Relaxed crystal structures

Hf2Os3Al2 (I4/mmm), relaxed in r2SCAN:
{"group": "I4/mmm", "cell": {"a": 3.218, "c": 21.254}, "sites": [["Os", "2a", 0, 0, 0], ["Os", "4e", 0, 0, 0.1554], ["Hf", "4e", 0, 0, 0.423], ["Al", "4e", 0, 0, 0.2844]]}

Hf2Os3Ga2 (I4/mmm), relaxed in r2SCAN:
{"group": "I4/mmm", "cell": {"a": 3.243, "c": 21.036}, "sites": [["Os", "2a", 0, 0, 0], ["Os", "4e", 0, 0, 0.1549], ["Hf", "4e", 0, 0, 0.4226], ["Ga", "4e", 0, 0, 0.2834]]}

HfTa2Au (P4/nmm), relaxed in r2SCAN:
{"group": "P4/nmm", "origin": 2, "cell": {"a": 3.428, "c": 12.712}, "sites": [["Au", "2c", 0.25, 0.25, 0.0643], ["Hf", "2c", 0.25, 0.25, 0.8204], ["Ta", "2c", 0.25, 0.25, 0.3187], ["Ta", "2c", 0.25, 0.25, 0.563]]}

Hf5Os8Ga5 (Cmmm), relaxed in r2SCAN:
{"group": "Cmmm", "cell": {"a": 27.368, "b": 4.546, "c": 4.546}, "sites": [["Ga", "2a", 0, 0, 0], ["Hf", "2c", 0.5, 0, 0.5], ["Os", "4g", 0.4424, 0, 0], ["Os", "4h", 0.0576, 0, 0.5], ["Hf", "4g", 0.1149, 0, 0], ["Hf", "4h", 0.383, 0, 0.5], ["Os", "4g", 0.3233, 0, 0], ["Os", "4h", 0.1766, 0, 0.5], ["Ga", "4g", 0.2239, 0, 0], ["Ga", "4h", 0.2756, 0, 0.5]]}

Hf2AuB3 (Cmcm), relaxed in r2SCAN:
{"group": "Cmcm", "cell": {"a": 3.525, "b": 25.589, "c": 3.175}, "sites": [["Hf", "4c", 0, 0.053, 0.25], ["Hf", "4c", 0, 0.8428, 0.25], ["B", "4c", 0, 0.4824, 0.25], ["B", "4c", 0, 0.4113, 0.25], ["B", "4c", 0, 0.623, 0.25], ["Au", "4c", 0, 0.7201, 0.25]]}

Hf2AgB3 (Cmcm), relaxed in r2SCAN:
{"group": "Cmcm", "cell": {"a": 3.511, "b": 25.79, "c": 3.157}, "sites": [["Hf", "4c", 0, 0.0527, 0.25], ["Hf", "4c", 0, 0.8439, 0.25], ["B", "4c", 0, 0.4826, 0.25], ["B", "4c", 0, 0.4117, 0.25], ["B", "4c", 0, 0.6227, 0.25], ["Ag", "4c", 0, 0.7221, 0.25]]}

Hf3Os2Pd2 (I4/mmm), relaxed in PBEsol:
{"group": "I4/mmm", "cell": {"a": 3.266, "c": 21.797}, "sites": [["Hf", "2a", 0, 0, 0], ["Hf", "4e", 0, 0, 0.1482], ["Os", "4e", 0, 0, 0.4262], ["Pd", "4e", 0, 0, 0.2868]]}

Hf3Os2Ag2 (I4/mmm), relaxed in PBEsol:
{"group": "I4/mmm", "cell": {"a": 3.271, "c": 22.481}, "sites": [["Hf", "2a", 0, 0, 0], ["Hf", "4e", 0, 0, 0.1411], ["Os", "4e", 0, 0, 0.4277], ["Ag", "4e", 0, 0, 0.2829]]}

Hf12Os9Ag5 (Cmmm), relaxed in r2SCAN:
{"group": "Cmmm", "cell": {"a": 42.568, "b": 4.625, "c": 4.624}, "sites": [["Ag", "2a", 0, 0, 0], ["Os", "2c", 0.5, 0, 0.5], ["Hf", "4g", 0.4605, 0, 0], ["Hf", "4h", 0.0395, 0, 0.5], ["Os", "4g", 0.0776, 0, 0], ["Os", "4h", 0.4223, 0, 0.5], ["Hf", "4g", 0.3847, 0, 0], ["Hf", "4h", 0.1153, 0, 0.5], ["Os", "4g", 0.1546, 0, 0], ["Os", "4h", 0.3456, 0, 0.5], ["Hf", "4g", 0.3089, 0, 0], ["Hf", "4h", 0.1912, 0, 0.5], ["Ag", "4g", 0.2322, 0, 0], ["Ag", "4h", 0.2679, 0, 0.5]]}

Hf6Os5Ag2 (I4/mmm), relaxed in r2SCAN:
{"group": "I4/mmm", "cell": {"a": 3.259, "c": 42.489}, "sites": [["Hf", "4e", 0, 0, 0.31], ["Hf", "4e", 0, 0, 0.3861], ["Hf", "4e", 0, 0, 0.462], ["Os", "2a", 0, 0, 0], ["Os", "4e", 0, 0, 0.0763], ["Os", "4e", 0, 0, 0.1532], ["Ag", "4e", 0, 0, 0.2319]]}

Hf12Re5Os4Ag5 (Cmmm), relaxed in r2SCAN:
{"group": "Cmmm", "cell": {"a": 42.306, "b": 4.66, "c": 4.658}, "sites": [["Ag", "2a", 0, 0, 0], ["Re", "2c", 0.5, 0, 0.5], ["Hf", "4g", 0.46, 0, 0], ["Hf", "4h", 0.0401, 0, 0.5], ["Re", "4g", 0.0774, 0, 0], ["Os", "4h", 0.4221, 0, 0.5], ["Hf", "4g", 0.3846, 0, 0], ["Hf", "4h", 0.1154, 0, 0.5], ["Re", "4g", 0.1556, 0, 0], ["Os", "4h", 0.3446, 0, 0.5], ["Hf", "4g", 0.3092, 0, 0], ["Hf", "4h", 0.1908, 0, 0.5], ["Ag", "4g", 0.2317, 0, 0], ["Ag", "4h", 0.2681, 0, 0.5]]}

Hf12Re3Os6Ag5 (Cmmm), relaxed in r2SCAN:
{"group": "Cmmm", "cell": {"a": 42.297, "b": 4.65, "c": 4.65}, "sites": [["Ag", "2a", 0, 0, 0], ["Re", "2c", 0.5, 0, 0.5], ["Hf", "4g", 0.46, 0, 0], ["Hf", "4h", 0.04, 0, 0.5], ["Re", "4g", 0.0782, 0, 0], ["Os", "4h", 0.4217, 0, 0.5], ["Hf", "4g", 0.3848, 0, 0], ["Hf", "4h", 0.1152, 0, 0.5], ["Os", "4g", 0.1559, 0, 0], ["Os", "4h", 0.3443, 0, 0.5], ["Hf", "4g", 0.3085, 0, 0], ["Hf", "4h", 0.1915, 0, 0.5], ["Ag", "4g", 0.2321, 0, 0], ["Ag", "4h", 0.2679, 0, 0.5]]}

Hf12Re5Os4Ag5 (P4/m), relaxed in r2SCAN:
{"group": "P4/m", "cell": {"a": 11.896, "c": 3.272}, "sites": [["Ag", "1a", 0, 0, 0], ["Hf", "4j", 0.2435, 0.8379, 0], ["Hf", "4j", 0.3914, 0.079, 0], ["Hf", "4j", 0.4647, 0.6893, 0], ["Ag", "4k", 0.1933, 0.0376, 0.5], ["Re", "4k", 0.4233, 0.8833, 0.5], ["Os", "4k", 0.345, 0.271, 0.5], ["Re", "1d", 0.5, 0.5, 0.5]]}

Hf12Re5Os4Ag5 (P4/mmm), relaxed in r2SCAN:
{"group": "P4/mmm", "cell": {"a": 3.291, "c": 42.608}, "sites": [["Ag", "1a", 0, 0, 0], ["Hf", "2h", 0.5, 0.5, 0.0447], ["Re", "2g", 0, 0, 0.0799], ["Hf", "2h", 0.5, 0.5, 0.1189], ["Os", "2g", 0, 0, 0.157], ["Hf", "2h", 0.5, 0.5, 0.1946], ["Os", "2g", 0, 0, 0.2323], ["Hf", "2h", 0.5, 0.5, 0.2703], ["Re", "2g", 0, 0, 0.3094], ["Hf", "2h", 0.5, 0.5, 0.3445], ["Ag", "2g", 0, 0, 0.3857], ["Ag", "2h", 0.5, 0.5, 0.4224], ["Hf", "2g", 0, 0, 0.4632], ["Re", "1d", 0.5, 0.5, 0.5]]}
